Relaxed structures from a DFT study of gaseous MoCp(CO)3; name: tricarbonyl(cyclopentadienyl)molybdenum

They can include metastable forms and fragments. An ion may have rearranged or come apart. Learned potentials proposed many of the starting structures.

The neutral form of MoCp(CO)3 (8 C, 5 H, 1 Mo and 3 O atoms, doublet), relaxed in ωB97X-D3(BJ):
17
pbc="F F F"
Mo -0.144 0.54 0.389
C 1.29 -1.301 0.157
C 1.07 -0.723 -1.125
C -0.32 -0.869 -1.44
C -0.947 -1.537 -0.351
C 0.047 -1.809 0.632
H 2.245 -1.364 0.676
H 1.831 -0.283 -1.768
H -0.805 -0.558 -2.364
H -2 -1.808 -0.287
H -0.116 -2.314 1.585
C -1.91 1.288 0.96
O -2.94 1.701 1.253
C -0.07 2.149 -0.748
O -0.018 3.069 -1.436
C 1.037 1.61 1.599
O 1.75 2.212 2.267

The cation of MoCp(CO)3 (8 C, 5 H, 1 Mo and 3 O atoms, charge +1, singlet), relaxed in ωB97X-D3(BJ):
17
pbc="F F F"
Mo -0.179 0.474 0.58
C 1.286 -1.288 0.199
C 1.016 -0.564 -1.005
C -0.382 -0.716 -1.306
C -0.964 -1.53 -0.284
C 0.069 -1.884 0.625
H 2.258 -1.401 0.679
H 1.753 -0.053 -1.624
H -0.891 -0.339 -2.193
H -2.001 -1.863 -0.236
H -0.06 -2.483 1.529
C -2.095 1.227 0.734
O -3.158 1.612 0.775
C -0.083 2.084 -0.611
O -0.018 2.965 -1.324
C 1.301 1.587 1.497
O 2.148 2.173 1.965

The anion of MoCp(CO)3 (8 C, 5 H, 1 Mo and 3 O atoms, charge -1, singlet), relaxed in ωB97X-D3(BJ):
17
pbc="F F F"
Mo -0.265 -0.506 -0.37
C 0.131 1.829 -0.068
C 1.395 1.169 -0.086
C 1.471 0.312 1.046
C 0.239 0.427 1.764
C -0.585 1.356 1.074
H -0.226 2.558 -0.795
H 2.171 1.3 -0.84
H 2.316 -0.321 1.317
H -0.023 -0.107 2.677
H -1.592 1.656 1.365
C -0.297 -2.377 0.113
O -0.298 -3.504 0.434
C 0.269 -1.038 -2.15
O 0.612 -1.338 -3.229
C -2.1 -0.673 -0.954
O -3.218 -0.744 -1.298
